Relaxed structures from a DFT study of interstitial C near the interface of SiO2 on the polar faces of 4H-SiC

They can include metastable forms and reference structures, such as a clean host or a free molecule. Learned potentials proposed many of the starting structures, and made any amorphous part.

A periodic cell (C183H16O126Si240), relaxed in HSE06:
565
Lattice="10.6704 11.089 0 -11.524 11.089 0 -0.8096 0.6209 25.9901" pbc="T T T"
C 4.055 4.631 0.51
C 3.621 15.718 0.5
C 3.158 7.625 0.631
C 2.734 18.712 0.631
C 0.965 5.299 0.732
C -4.949 6.859 0.707
C 6.147 6.863 0.712
C -2.832 9.029 0.71
C 8.266 9.03 0.718
C -3.565 12.133 0.743
C 7.528 12.135 0.745
C -6.592 12.72 0.655
C 4.499 12.719 0.664
C 0.536 16.388 0.735
C 1.882 2.381 0.772
C -1.09 3.05 0.801
C -1.918 6.066 0.815
C 0.176 8.29 0.816
C -5.798 9.816 0.793
C 5.298 9.817 0.795
C -8.785 10.561 0.771
C 2.31 10.561 0.777
C -0.68 11.201 0.785
C 10.418 11.202 0.782
C 1.452 13.469 0.778
C -1.517 14.141 0.808
C -4.495 14.98 0.789
C 6.598 14.978 0.787
C -2.345 17.159 0.816
C -0.249 19.379 0.815
Si 2.747 5.851 1.177
Si -7.9 13.986 1.241
Si 3.193 13.986 1.244
Si 2.319 16.939 1.176
Si -6.228 8.084 1.336
Si 4.867 8.086 1.34
Si -4.069 10.326 1.281
Si 7.027 10.326 1.284
Si -5.793 16.218 1.301
Si 5.299 16.215 1.294
Si 0.602 3.579 1.395
Si -2.367 4.319 1.4
Si -0.231 6.584 1.445
Si -3.25 7.319 1.354
Si 1.888 8.819 1.355
Si -1.123 9.499 1.388
Si -7.067 11.043 1.37
Si 4.027 11.042 1.377
Si -10.07 11.752 1.392
Si 1.025 11.751 1.398
Si -4.93 13.265 1.359
Si 6.163 13.264 1.363
Si 0.174 14.669 1.401
Si -2.791 15.411 1.403
Si -0.658 17.675 1.447
Si -3.677 18.41 1.36
Si 1.464 19.908 1.351
Si -1.548 20.589 1.389
Si -1.897 12.455 1.513
Si 9.2 12.454 1.51
C 2.751 5.846 3.129
C 2.323 16.933 3.128
C -3.223 7.32 3.236
C -6.221 8.073 3.219
C 4.876 8.075 3.224
C 1.904 8.807 3.241
C -4.063 10.316 3.197
C 7.032 10.315 3.201
C -7.062 11.04 3.246
C -4.929 13.245 3.243
C 6.165 13.242 3.247
C -7.903 13.991 3.166
C 3.192 13.989 3.171
C -5.797 16.204 3.201
C 5.297 16.201 3.197
C -3.65 18.411 3.242
C 1.478 19.896 3.237
C 0.618 3.612 3.27
C -2.364 4.359 3.27
C -0.222 6.574 3.296
C -1.099 9.523 3.268
C 4.033 11.038 3.254
C -10.056 11.76 3.268
C 1.04 11.76 3.274
C -1.922 12.481 3.345
C 9.173 12.48 3.342
C 0.191 14.701 3.276
C -2.789 15.451 3.273
C -0.649 17.663 3.298
C -1.526 20.612 3.268
Si 2.341 4.13 3.822
Si 4.448 6.345 3.828
Si -4.506 8.575 3.835
Si 6.591 8.574 3.842
Si -6.214 14.481 3.846
Si 4.881 14.479 3.849
Si 1.914 15.217 3.828
Si 4.02 17.432 3.825
Si 0.209 1.9 3.924
Si -0.654 4.847 3.896
Si -3.663 5.597 3.856
Si 1.497 7.075 3.856
Si -1.517 7.806 3.892
Si -7.49 9.31 3.865
Si 3.606 9.309 3.873
Si 0.618 10.028 3.888
Si -2.371 10.754 3.905
Si 8.724 10.753 3.905
Si -5.352 11.523 3.863
Si 5.743 11.521 3.87
Si -8.339 12.272 3.857
Si 2.758 12.271 3.866
Si -0.216 12.988 3.932
Si -3.225 13.728 3.898
Si 7.869 13.725 3.896
Si -1.079 15.937 3.9
Si -4.087 16.688 3.862
Si 1.071 18.163 3.854
Si -1.943 18.896 3.895
Si 0.191 21.118 3.883
C 2.347 4.134 5.731
C -3.654 5.601 5.746
C 4.459 6.349 5.731
C 1.498 7.079 5.749
C -4.503 8.572 5.732
C 6.596 8.57 5.742
C -6.205 14.478 5.744
C 4.889 14.475 5.748
C 1.921 15.219 5.738
C 4.03 17.437 5.728
C 1.072 18.167 5.748
C 0.202 1.905 5.794
C -0.653 4.856 5.772
C -1.509 7.813 5.772
C -7.485 9.311 5.757
C 3.612 9.309 5.766
C 0.626 10.035 5.78
C -2.368 10.762 5.782
C 8.727 10.76 5.783
C -5.347 11.515 5.752
C 5.746 11.511 5.76
C -8.336 12.271 5.756
C 2.762 12.268 5.766
C -0.22 12.993 5.803
C -3.22 13.731 5.777
C 7.871 13.727 5.774
C -1.075 15.944 5.777
C -4.076 16.691 5.752
C -1.934 18.901 5.775
C 0.198 21.125 5.773
Si 0.644 3.637 6.377
Si -2.367 4.367 6.374
Si 2.768 5.851 6.383
Si -0.211 6.585 6.37
Si -3.229 7.333 6.36
Si -6.207 8.072 6.364
Si 4.891 8.072 6.376
Si -9.184 8.804 6.384
Si 1.913 8.803 6.393
Si -1.081 9.537 6.4
Si -4.076 10.285 6.392
Si 7.019 10.283 6.4
Si -7.053 11.035 6.381
Si 4.042 11.032 6.396
Si -10.039 11.767 6.395
Si 1.061 11.763 6.409
Si -1.939 12.492 6.389
Si 9.155 12.491 6.385
Si -4.93 13.237 6.376
Si 6.162 13.232 6.382
Si -7.906 13.991 6.38
Si 3.191 13.987 6.393
Si 0.22 14.725 6.388
Si -2.788 15.46 6.382
Si -5.788 16.208 6.364
Si 5.306 16.205 6.361
Si 2.341 16.937 6.384
Si -0.636 17.672 6.373
Si -3.651 18.421 6.371
Si -1.509 20.627 6.398
C -5.363 5.119 8.243
C -0.203 6.592 8.244
C -3.226 7.341 8.233
C -5.784 16.213 8.246
C -0.624 17.679 8.246
C -3.645 18.429 8.248
C 0.652 3.641 8.253
C -2.36 4.366 8.25
C 2.77 5.852 8.279
C -6.2 8.072 8.255
C 4.899 8.073 8.27
C -9.181 8.807 8.271
C 1.918 8.806 8.282
C -1.076 9.545 8.282
C -4.072 10.29 8.28
C 7.023 10.29 8.29
C -7.049 11.036 8.271
C 4.044 11.03 8.292
C -10.038 11.775 8.278
C 1.062 11.768 8.297
C -1.935 12.491 8.259
C 9.157 12.49 8.255
C -4.927 13.232 8.255
C 6.162 13.224 8.264
C -7.9 13.99 8.274
C 3.196 13.983 8.291
C 0.23 14.729 8.267
C -2.776 15.463 8.262
C 2.341 16.936 8.281
C -1.505 20.635 8.279
Si -1.048 3.116 8.846
Si -1.925 6.124 8.822
Si -4.514 14.962 8.84
Si 6.573 14.955 8.84
Si -2.336 17.22 8.847
Si 1.064 5.358 8.908
Si -4.923 6.838 8.882
Si -7.896 7.572 8.904
Si 3.201 7.575 8.918
Si 0.208 8.31 8.901
Si -2.79 9.055 8.898
Si -5.777 9.793 8.906
Si 5.319 9.793 8.927
Si -8.755 10.541 8.888
Si 2.342 10.532 8.919
Si -11.752 11.278 8.9
Si -0.654 11.275 8.91
Si -3.638 12.018 8.911
Si 7.457 12.017 8.919
Si 4.465 12.749 8.947
Si -6.627 12.76 8.921
Si -9.602 13.506 8.911
Si 1.494 13.499 8.931
Si -1.471 14.205 8.856
Si -7.476 15.711 8.915
Si 3.618 15.706 8.924
Si 0.637 16.448 8.922
Si -5.344 17.931 8.896
Si -0.223 19.397 8.893
Si -3.218 20.146 8.905
C -1.031 3.104 10.705
C -1.921 6.129 10.668
C -1.454 14.193 10.715
C 6.567 14.945 10.691
C -4.51 14.959 10.691
C -2.314 17.233 10.708
C 1.067 5.356 10.816
C -4.916 6.835 10.775
C -7.89 7.574 10.801
C 3.211 7.579 10.822
C 0.207 8.305 10.789
C -2.789 9.054 10.789
C -5.775 9.793 10.806
C 5.323 9.795 10.831
C 2.341 10.534 10.806
C -8.754 10.552 10.762
C -11.752 11.288 10.788
C -0.655 11.284 10.8
C -3.63 12.024 10.817
C 7.466 12.022 10.828
C -6.621 12.77 10.837
C -9.599 13.522 10.81
C 1.495 13.509 10.836
C -7.465 15.716 10.819
C 3.626 15.708 10.832
C 0.644 16.444 10.839
C -5.332 17.933 10.792
C -0.226 19.396 10.775
C -3.217 20.147 10.795
C 4.465 12.749 10.875
Si -2.352 4.363 11.091
Si -2.76 15.465 11.108
Si 0.618 3.636 11.448
Si -5.312 5.104 11.399
Si -0.245 6.572 11.394
Si -3.201 7.307 11.38
Si -6.182 8.062 11.443
Si -9.193 8.821 11.351
Si 1.911 8.809 11.417
Si -1.072 9.551 11.393
Si -4.065 10.291 11.423
Si 7.034 10.291 11.443
Si -7.057 11.033 11.422
Si -10.035 11.789 11.377
Si 1.058 11.774 11.411
Si -4.897 13.273 11.438
Si -5.73 16.197 11.392
Si -3.613 18.403 11.401
Si -1.502 20.645 11.383
Si -1.494 1.437 11.454
Si 2.781 5.856 11.452
Si 4.92 8.07 11.469
Si 4.034 11.007 11.486
Si -1.923 12.524 11.454
Si 6.192 13.26 11.456
Si -7.905 14.009 11.484
Si 3.186 14.001 11.509
Si 0.191 14.719 11.467
Si 2.355 16.946 11.463
Si -0.625 17.678 11.46
C -2.343 4.346 12.814
C -2.735 15.462 12.831
C -9.204 8.849 13.179
C -10.03 11.805 13.229
C -1.497 20.664 13.247
C -5.26 5.093 13.287
C -0.274 6.543 13.293
C -3.185 7.278 13.271
C 1.892 8.803 13.289
C -1.07 9.565 13.262
C -4.066 10.291 13.307
C 7.037 10.288 13.331
C -7.049 11.04 13.318
C 1.062 11.773 13.268
C -5.679 16.185 13.271
C -3.577 18.372 13.298
C -1.495 1.464 13.435
C 0.58 3.642 13.397
C 2.802 5.871 13.355
C -6.17 8.06 13.383
C 4.943 8.062 13.411
C 4.031 10.987 13.41
C -1.927 12.549 13.43
C -4.875 13.29 13.368
C 6.21 13.268 13.388
C -7.921 14.03 13.445
C 0.152 14.72 13.415
C 2.391 16.955 13.367
C -0.591 17.67 13.445
C 3.166 14.021 13.476
Si -0.887 4.803 13.838
Si -3.44 5.446 13.793
Si -1.494 7.823 13.843
Si -10.468 10.09 13.809
Si -3.856 16.542 13.802
Si -2.725 2.89 13.875
Si -6.532 6.296 13.95
Si 4.575 6.304 13.927
Si 1.433 7.08 13.889
Si -4.432 8.537 13.93
Si -7.526 9.302 13.86
Si 0.63 10.051 13.881
Si -2.361 10.781 13.923
Si 8.745 10.787 13.935
Si -5.339 11.54 13.926
Si -8.347 12.258 13.931
Si -3.139 13.99 13.872
Si -1.286 15.906 13.888
Si -1.88 18.93 13.876
Si 0.246 1.895 13.992
Si 2.262 4.207 14.029
Si 6.691 8.535 13.965
Si 3.57 9.218 14.035
Si 5.755 11.518 13.976
Si 2.744 12.242 13.972
Si -0.189 12.965 13.999
Si -6.154 14.517 13.952
Si 4.94 14.506 13.964
Si 1.196 18.273 14.003
Si 1.822 15.299 14.051
C -2.356 4.418 15.13
C -2.785 15.498 15.147
H 1.268 7.151 15.335
O -7.956 9.115 15.434
O -10.508 10.286 15.448
O -1.571 7.948 15.474
O 0.676 10.209 15.526
O -2.378 10.505 15.55
O -5.51 11.522 15.532
O -1.953 19.073 15.503
O 1.997 4.475 15.644
O -6.412 6.084 15.59
O 4.804 6.152 15.556
O -4.13 8.555 15.56
O 7.009 8.564 15.597
O 3.328 8.926 15.648
O 8.735 10.525 15.568
O 5.643 11.491 15.594
O -8.56 12.114 15.558
O 2.526 12.117 15.601
O -6.001 14.714 15.584
O 5.112 14.688 15.592
O 0.468 1.699 15.657
O 0.006 12.739 15.66
O 1.49 15.591 15.664
C 1.755 19.124 15.704
H 0.795 19.621 15.9
Si -2.643 8.996 16.11
Si -3.03 20.108 16.144
H -2.37 4.458 16.216
Si -9.977 11.631 16.197
Si 1.104 11.622 16.227
H -2.817 15.523 16.231
Si 4.663 15.915 16.544
Si -6.341 15.987 16.522
H -0.706 1.824 17.071
Si 2.394 5.116 17.085
O 2.426 6.728 17.073
Si 3.068 8.218 17.099
Si -5.421 11.751 17.112
H -1.143 12.822 17.106
Si 5.78 11.785 17.162
Si 1.836 15.853 17.231
O 7.016 12.803 17.343
O -4.132 12.691 17.35
O 3.376 15.403 17.385
O -7.652 15.642 17.398
Si 2.226 18.853 17.469
O -4.969 5.222 17.71
O -2.447 8.932 17.682
O 4.448 12.513 17.747
O -6.71 12.551 17.693
O -5.263 16.324 17.67
O -2.774 20.012 17.712
O -6.871 8.012 17.822
O 4.523 8.132 17.779
O -5.319 10.268 17.767
O -9.825 11.333 17.775
O 1.222 11.462 17.829
O 1.707 17.357 17.792
O -1.073 1.599 17.934
O 6.027 10.355 17.899
O -1.551 12.555 17.938
O 2.07 9.065 18.05
O 1.498 4.572 18.316
O 0.959 14.999 18.277
Si -2.97 13.153 18.366
Si 8.166 13.236 18.39
O -2.874 14.784 18.434
O 1.373 19.907 18.373
O -2.466 3.773 18.518
Si -5.764 8.932 18.573
Si 5.564 8.99 18.648
O -2.263 6.478 18.744
O -2.577 17.502 18.689
O -4.479 8.009 18.941
Si -2.857 7.982 18.918
Si 1.466 10.274 18.94
Si -3.134 19.011 18.929
Si -9.728 10.243 19.003
O -4.745 19.083 19.018
Si -7.017 13.258 19.118
Si 4.154 13.173 19.201
O -8.572 13.665 19.275
Si 5.359 16.045 19.307
Si -5.641 16.056 19.264
O -6.069 14.51 19.416
Si -2.822 16.067 19.428
Si -2.489 5.059 19.506
O 2.598 13.439 19.514
O 5.018 14.482 19.49
Si 1.859 3.695 19.644
O 0.044 9.965 19.64
O -0.501 21.25 19.706
O -3.379 12.503 19.786
O 7.765 12.521 19.784
Si 1.39 14.463 19.752
H 4.283 16.903 19.797
H -6.668 16.964 19.765
O -6.386 9.441 19.966
O 4.848 9.393 20.027
O -4.276 16.22 20.125
O 0.491 3.014 20.173
O -3.961 5.194 20.166
O -2.198 8.643 20.229
O -8.677 10.631 20.193
O 2.521 10.58 20.16
O 4.668 12.066 20.243
O -6.604 12.158 20.218
O -2.484 19.608 20.269
O 0.074 13.779 20.395
O -1.673 15.798 20.525
O -1.384 4.822 20.656
Si 4.074 10.638 20.678
Si -7.114 10.696 20.652
Si -1.069 9.663 20.779
O 1.869 15.618 20.823
O 2.417 4.631 20.873
Si -1.511 20.754 20.855
Si -0.55 3.582 21.287
O -1.85 10.978 21.312
Si -2.905 12.209 21.29
Si 8.205 12.23 21.302
Si -0.991 14.572 21.341
O 9.114 10.893 21.396
O -1.557 2.416 21.743
O 0.609 17.732 21.749
O 1.049 6.676 21.76
O -2.126 13.538 21.805
O -0.308 8.958 22.023
Si 1.169 16.261 22.149
O -0.672 20.069 22.061
Si 1.639 5.221 22.173
O -6.627 10.632 22.198
O 4.51 10.603 22.239
O -4.233 11.944 22.187
O 6.865 12.053 22.213
O 0.386 4.205 22.476
O -0.092 15.273 22.514
Si 0.179 7.616 22.748
Si -0.227 18.69 22.751
Si -5.528 11.474 23.053
Si 5.593 11.498 23.069
O -1.129 6.766 23.22
O -1.552 17.862 23.221
O 2.518 5.463 23.512
O 2.094 16.499 23.462
O -6.337 12.621 23.824
O 4.741 12.608 23.841
O 1.137 7.939 24.021
O 0.74 18.98 24.023
O -2.277 4.455 24.129
O -2.709 15.553 24.138
O -7.384 14.783 24.244
O -1.358 2.026 24.343
O -6.053 6.001 24.305
O -7.164 8.203 24.283
O -4.422 8.234 24.303
O 3.922 8.19 24.285
O -8.739 10.117 24.345
O -4.974 10.621 24.297
O 6.167 10.652 24.307
O 3.729 14.778 24.255
O -6.465 17.088 24.319
O -4.858 19.335 24.305
O 2.373 10.13 24.355
O -2.416 10.398 24.356
O -0.016 11.234 24.36
O -11.109 11.253 24.352
O -8.913 12.68 24.389
O 2.166 12.692 24.4
O -1.756 13.131 24.358
O -2.816 21.458 24.37
Si -1.51 5.865 24.495
Si -1.938 16.962 24.497
Si 3.236 16.246 24.592
Si -7.85 16.253 24.613
Si -5.791 7.514 24.83
Si 5.303 7.518 24.835
Si -8.664 8.563 24.77
Si 2.425 8.571 24.769
Si -3.801 9.672 24.847
Si -7.451 13.285 24.759
Si 3.635 13.283 24.772
Si 7.309 9.67 24.855
Si -9.61 11.327 24.92
Si 1.483 11.328 24.927
Si -1.477 11.631 24.914
Si 9.622 11.627 24.912
Si -2.315 3.118 25.072
Si -2.733 14.212 25.076
O -0.1 5.664 25.311
O -0.53 16.752 25.315
O -2.541 6.759 25.375
O -4.081 13.228 25.357
O 7 13.236 25.36
O -2.966 17.861 25.376
H 0.99 3.011 25.668
H -0.651 8.866 25.711
H -6.636 10.449 25.691
H 4.458 10.453 25.693
H 0.558 14.099 25.675
H -5.273 15.591 25.685
H 5.818 15.581 25.683
H -1.081 19.954 25.711
